Relaxed structures: F-43m LiZnN(110) on R3m BaTiO3(11-20)

4 cells of LiZnN(110) on 3 of BaTiO3(11-20), with [1-10] along [2-201]; the film is strained by +1.0% and +0.8% in the plane and −0.3% along its normal. The learned potential PET-MAD placed the film on the substrate, for up to three pairs of terminations. DFT then relaxed up to 6 Å on each side of the interface, with the rest of the substrate held and the rest of the film rigid, and the same atoms of each slab alone.

The interface (21 Ba, 52 Li, 52 N, 63 O, 21 Ti and 52 Zn atoms), relaxed in r2SCAN+rVV10:
261
Lattice="-3.9862 5.6645 0 -8.0184 -5.6645 0 0 0 56" pbc="T T F"
O -10.045 -1.433 7.116
O -6.043 -1.433 7.116
O -2.042 -1.433 7.116
Ba -8.023 -0.022 8.148
Ba -4.021 -0.022 8.148
Ba -4.006 5.642 8.148
O -8.06 -2.998 8.291
O -8.044 2.667 8.291
O -4.043 2.667 8.291
Ti -10.016 -2.634 8.371
Ti -6.014 -2.634 8.371
Ti -5.999 3.031 8.371
O -10.047 1.244 9.632
O -6.046 1.244 9.632
O -2.044 1.244 9.632
O -10.05 -1.507 9.782
O -6.048 -1.507 9.782
O -6.033 4.158 9.782
Ba -8.014 -2.841 11.146
O -8.079 -0.052 11.093
O -4.078 -0.052 11.093
O -0.076 -0.052 11.093
Ti -9.947 0.079 11.09
Ti -5.945 0.079 11.09
Ti -1.944 0.079 11.09
Ba -7.999 2.823 11.146
Ba -3.997 2.823 11.146
O -10.051 -1.495 12.546
O -6.049 -1.495 12.546
O -10.043 1.338 12.511
O -6.042 1.338 12.511
O -2.04 1.338 12.511
O -6.034 4.17 12.546
O -8.079 -2.893 13.942
Ti -9.973 -2.778 13.942
Ti -5.972 -2.778 13.942
Ba -8.006 -0.004 13.942
Ba -4.004 -0.004 13.942
O -8.064 2.771 13.942
O -4.062 2.771 13.942
Ti -5.956 2.886 13.942
Ba -3.989 5.661 13.942
O -10.051 -1.495 15.338
O -6.049 -1.495 15.338
O -6.034 4.17 15.338
O -10.043 1.338 15.373
O -6.042 1.338 15.373
O -2.04 1.338 15.373
Ba -8.013 -2.836 16.769
O -8.071 -0.061 16.769
O -4.07 -0.061 16.769
Ti -9.966 0.054 16.769
Ti -5.964 0.054 16.769
Ti -1.962 0.054 16.769
Ba -7.998 2.828 16.769
Ba -3.997 2.828 16.769
O -4.054 5.604 16.769
O -10.051 -1.495 18.2
O -6.049 -1.495 18.2
O -10.043 1.338 18.164
O -6.042 1.338 18.164
O -2.04 1.338 18.164
O -6.034 4.17 18.2
O -8.079 -2.893 19.595
Ti -9.973 -2.778 19.595
Ti -5.972 -2.778 19.595
Ba -8.006 -0.004 19.595
Ba -4.004 -0.004 19.595
O -8.064 2.771 19.595
O -4.062 2.771 19.595
Ti -5.956 2.886 19.595
Ba -3.989 5.661 19.595
O -10.05 -1.485 20.989
O -6.047 -1.472 20.977
O -6.037 1.324 21.025
O -6.023 4.146 21.022
O -2.043 1.335 21.101
O -10.056 1.369 21.062
Ba -8.05 -2.886 22.388
O -4.082 -0.081 22.413
O -8.092 -0.033 22.427
Ti -5.915 -0.023 22.356
Ti -9.942 0.073 22.434
Ba -7.97 2.816 22.384
Ba -3.985 2.802 22.373
Ti -1.96 0.011 22.536
O -4.072 5.594 22.483
O -6.156 -1.536 23.697
O -10.006 -1.499 23.811
O -5.996 1.307 23.809
O -10.073 1.249 23.914
O -2.053 -1.413 23.957
O -2.04 1.31 23.971
Ti -10.04 -2.698 25.134
Ti -5.951 -2.697 25.077
Ti -5.941 2.644 25.055
O -8.054 2.737 25.05
O -4.037 2.773 25.157
O -8.091 -2.981 25.419
Ba -7.948 -0.063 25.389
Ba -4.007 5.607 25.401
Ba -3.882 0.139 25.923
O -5.746 -1.477 26.342
O -10.098 -1.565 26.581
O -6.289 1.695 26.569
Li -7.98 2.706 26.955
Li -8.37 -2.567 27.335
N -5.357 4.515 27.936
N -9.342 1.656 28.017
Li -5.388 2.375 27.991
Li -9.508 -0.459 28.058
N -3.422 1.697 28.126
Zn -3.484 3.699 28.144
Zn -5.917 -2.064 28.296
N -7.614 -1.092 28.305
Zn -1.767 0.721 28.36
Zn -7.514 0.829 28.421
Zn -6.586 -4.591 29.578
Zn -2.55 -1.78 29.601
Zn -4.442 0.825 29.657
N -8.56 -4.025 29.787
N -4.555 -1.222 29.796
N -10.527 -1.145 29.794
N -6.429 1.715 29.802
Zn -8.544 -1.908 29.852
Li -8.468 2.43 29.855
Li -2.515 2.395 29.866
Li -4.396 5.179 29.853
Li -6.469 -0.497 29.955
Li -9.559 -0.391 31.432
Li -5.479 2.385 31.4
Li -7.524 -3.352 31.497
Li -3.528 -0.501 31.49
Zn -1.534 0.921 31.518
Zn -7.505 0.971 31.53
N -9.502 1.67 31.489
N -3.493 1.653 31.512
Zn -3.5 3.78 31.528
N -5.498 4.497 31.481
Zn -5.529 -1.917 31.554
N -7.505 -1.164 31.556
N -8.51 -3.997 33.208
Zn -8.504 -1.873 33.208
N -10.503 -1.165 33.208
N -4.501 -1.165 33.208
Li -6.5 -0.457 33.208
Zn -10.497 0.959 33.208
Zn -4.495 0.959 33.208
N -6.494 1.667 33.208
Li -8.493 2.375 33.208
Li -2.49 2.375 33.208
Zn -6.488 3.791 33.208
Li -4.484 5.207 33.208
Li -7.508 -3.289 34.921
Zn -5.503 -1.873 34.921
N -7.502 -1.165 34.921
Li -9.501 -0.457 34.921
Li -3.498 -0.457 34.921
Zn -7.496 0.959 34.921
Zn -1.494 0.959 34.921
N -9.495 1.667 34.921
N -3.493 1.667 34.921
Li -5.492 2.375 34.921
Zn -3.487 3.791 34.921
N -5.486 4.499 34.921
N -8.51 -3.997 36.634
Zn -8.504 -1.873 36.634
N -10.503 -1.165 36.634
N -4.501 -1.165 36.634
Li -6.5 -0.457 36.634
Zn -10.497 0.959 36.634
Zn -4.495 0.959 36.634
N -6.494 1.667 36.634
Li -8.493 2.375 36.634
Li -2.49 2.375 36.634
Zn -6.488 3.791 36.634
Li -4.484 5.207 36.634
Li -7.508 -3.289 38.348
Zn -5.503 -1.873 38.348
N -7.502 -1.165 38.348
Li -9.501 -0.457 38.348
Li -3.498 -0.457 38.348
Zn -7.496 0.959 38.348
Zn -1.494 0.959 38.348
N -9.495 1.667 38.348
N -3.493 1.667 38.348
Li -5.492 2.375 38.348
Zn -3.487 3.791 38.348
N -5.486 4.499 38.348
N -8.51 -3.997 40.061
Zn -8.504 -1.873 40.061
N -10.503 -1.165 40.061
N -4.501 -1.165 40.061
Li -6.5 -0.457 40.061
Zn -10.497 0.959 40.061
Zn -4.495 0.959 40.061
N -6.494 1.667 40.061
Li -8.493 2.375 40.061
Li -2.49 2.375 40.061
Zn -6.488 3.791 40.061
Li -4.484 5.207 40.061
Li -7.508 -3.289 41.774
Zn -5.503 -1.873 41.774
N -7.502 -1.165 41.774
Li -9.501 -0.457 41.774
Li -3.498 -0.457 41.774
Zn -7.496 0.959 41.774
Zn -1.494 0.959 41.774
N -9.495 1.667 41.774
N -3.493 1.667 41.774
Li -5.492 2.375 41.774
Zn -3.487 3.791 41.774
N -5.486 4.499 41.774
N -8.51 -3.997 43.488
Zn -8.504 -1.873 43.488
N -10.503 -1.165 43.488
N -4.501 -1.165 43.488
Li -6.5 -0.457 43.488
Zn -10.497 0.959 43.488
Zn -4.495 0.959 43.488
N -6.494 1.667 43.488
Li -8.493 2.375 43.488
Li -2.49 2.375 43.488
Zn -6.488 3.791 43.488
Li -4.484 5.207 43.488
Li -7.513 -3.292 45.205
Zn -5.517 -1.883 45.169
N -7.501 -1.164 45.176
Li -9.506 -0.46 45.205
Li -3.504 -0.46 45.205
Zn -7.51 0.949 45.169
Zn -1.508 0.949 45.169
N -9.494 1.668 45.176
N -3.492 1.668 45.176
Li -5.497 2.372 45.205
Zn -3.501 3.782 45.169
N -5.485 4.5 45.176
Li -6.454 -0.426 46.823
Li -8.447 2.406 46.823
Li -2.445 2.406 46.823
Li -4.438 5.239 46.823
N -8.501 -3.992 46.938
N -10.495 -1.16 46.938
N -4.492 -1.16 46.938
N -6.485 1.672 46.938
Zn -8.486 -1.861 46.952
Zn -10.479 0.972 46.952
Zn -4.477 0.972 46.952
Zn -6.47 3.804 46.952
Zn -5.69 -2.006 48.391
Zn -7.683 0.826 48.391
Zn -1.681 0.826 48.391
Zn -3.674 3.658 48.391
N -7.478 -1.145 48.535
N -9.471 1.688 48.535
N -3.469 1.688 48.535
N -5.462 4.52 48.535
Li -7.513 -3.296 48.88
Li -9.506 -0.463 48.88
Li -3.504 -0.463 48.88
Li -5.497 2.369 48.88

The strained slab of F-43m LiZnN(110) alone (52 Li, 52 N and 52 Zn atoms), relaxed in r2SCAN+rVV10:
156
Lattice="-3.9862 5.6645 0 -8.0184 -5.6645 0 0 0 34.56" pbc="T T F"
Li -7.5 -3.29 6.748
Li -9.491 -0.459 6.749
Li -3.49 -0.457 6.745
Li -5.484 2.371 6.752
N -7.465 -1.146 7.095
N -9.457 1.688 7.095
N -3.457 1.686 7.094
N -5.45 4.521 7.095
Zn -5.678 -2.005 7.243
Zn -7.673 0.829 7.243
Zn -1.67 0.828 7.243
Zn -3.664 3.66 7.241
N -8.492 -3.992 8.693
Zn -8.48 -1.862 8.677
N -10.484 -1.16 8.693
N -4.483 -1.159 8.694
Zn -10.474 0.97 8.675
Zn -4.47 0.97 8.677
N -6.475 1.673 8.693
Zn -6.465 3.804 8.675
Li -6.448 -0.431 8.81
Li -8.441 2.402 8.811
Li -2.439 2.403 8.809
Li -4.432 5.233 8.811
Li -7.505 -3.297 10.421
Li -9.498 -0.464 10.422
Li -3.496 -0.465 10.422
Li -5.489 2.368 10.421
Zn -5.508 -1.885 10.464
N -7.488 -1.164 10.454
Zn -7.499 0.949 10.464
Zn -1.498 0.948 10.463
N -9.482 1.668 10.455
N -3.48 1.668 10.455
Zn -3.491 3.78 10.464
N -5.473 4.5 10.454
N -8.497 -3.997 12.142
Zn -8.491 -1.872 12.142
N -10.49 -1.164 12.142
N -4.488 -1.164 12.142
Li -6.487 -0.456 12.142
Zn -10.484 0.96 12.142
Zn -4.482 0.96 12.142
N -6.481 1.668 12.142
Li -8.48 2.376 12.142
Li -2.477 2.376 12.142
Zn -6.475 3.792 12.142
Li -4.47 5.208 12.142
Li -7.495 -3.288 13.856
Zn -5.49 -1.872 13.856
N -7.489 -1.164 13.856
Li -9.488 -0.456 13.856
Li -3.485 -0.456 13.856
Zn -7.483 0.96 13.856
Zn -1.481 0.96 13.856
N -9.482 1.668 13.856
N -3.48 1.668 13.856
Li -5.479 2.376 13.856
Zn -3.474 3.792 13.856
N -5.473 4.5 13.856
N -8.497 -3.997 15.569
Zn -8.491 -1.872 15.569
N -10.49 -1.164 15.569
N -4.488 -1.164 15.569
Li -6.487 -0.456 15.569
Zn -10.484 0.96 15.569
Zn -4.482 0.96 15.569
N -6.481 1.668 15.569
Li -8.48 2.376 15.569
Li -2.477 2.376 15.569
Zn -6.475 3.792 15.569
Li -4.47 5.208 15.569
Li -7.495 -3.288 17.282
Zn -5.49 -1.872 17.282
N -7.489 -1.164 17.282
Li -9.488 -0.456 17.282
Li -3.485 -0.456 17.282
Zn -7.483 0.96 17.282
Zn -1.481 0.96 17.282
N -9.482 1.668 17.282
N -3.48 1.668 17.282
Li -5.479 2.376 17.282
Zn -3.474 3.792 17.282
N -5.473 4.5 17.282
N -8.497 -3.997 18.996
Zn -8.491 -1.872 18.996
N -10.49 -1.164 18.996
N -4.488 -1.164 18.996
Li -6.487 -0.456 18.996
Zn -10.484 0.96 18.996
Zn -4.482 0.96 18.996
N -6.481 1.668 18.996
Li -8.48 2.376 18.996
Li -2.477 2.376 18.996
Zn -6.475 3.792 18.996
Li -4.47 5.208 18.996
Li -7.495 -3.288 20.709
Zn -5.49 -1.872 20.709
N -7.489 -1.164 20.709
Li -9.488 -0.456 20.709
Li -3.485 -0.456 20.709
Zn -7.483 0.96 20.709
Zn -1.481 0.96 20.709
N -9.482 1.668 20.709
N -3.48 1.668 20.709
Li -5.479 2.376 20.709
Zn -3.474 3.792 20.709
N -5.473 4.5 20.709
N -8.497 -3.997 22.423
Zn -8.491 -1.872 22.423
N -10.49 -1.164 22.423
N -4.488 -1.164 22.423
Li -6.487 -0.456 22.423
Zn -10.484 0.96 22.423
Zn -4.482 0.96 22.423
N -6.481 1.668 22.423
Li -8.48 2.376 22.423
Li -2.477 2.376 22.423
Zn -6.475 3.792 22.423
Li -4.47 5.208 22.423
Li -7.5 -3.291 24.14
Zn -5.504 -1.882 24.104
N -7.488 -1.164 24.111
Li -9.493 -0.459 24.14
Li -3.491 -0.459 24.14
Zn -7.497 0.95 24.104
Zn -1.494 0.95 24.104
N -9.481 1.669 24.111
N -3.479 1.669 24.111
Li -5.484 2.373 24.14
Zn -3.488 3.783 24.104
N -5.472 4.501 24.111
Li -6.441 -0.425 25.758
Li -8.434 2.407 25.758
Li -2.432 2.407 25.758
Li -4.425 5.24 25.758
N -8.488 -3.991 25.873
Zn -8.473 -1.86 25.886
N -10.482 -1.159 25.873
N -4.479 -1.159 25.873
Zn -10.466 0.973 25.886
Zn -4.463 0.973 25.886
N -6.472 1.673 25.873
Zn -6.457 3.805 25.886
Zn -5.677 -2.005 27.326
Zn -7.67 0.827 27.326
Zn -1.668 0.827 27.326
Zn -3.661 3.659 27.326
N -7.465 -1.144 27.47
N -9.458 1.688 27.47
N -3.455 1.688 27.47
N -5.449 4.521 27.47
Li -7.5 -3.295 27.815
Li -9.493 -0.462 27.815
Li -3.491 -0.462 27.815
Li -5.484 2.37 27.815
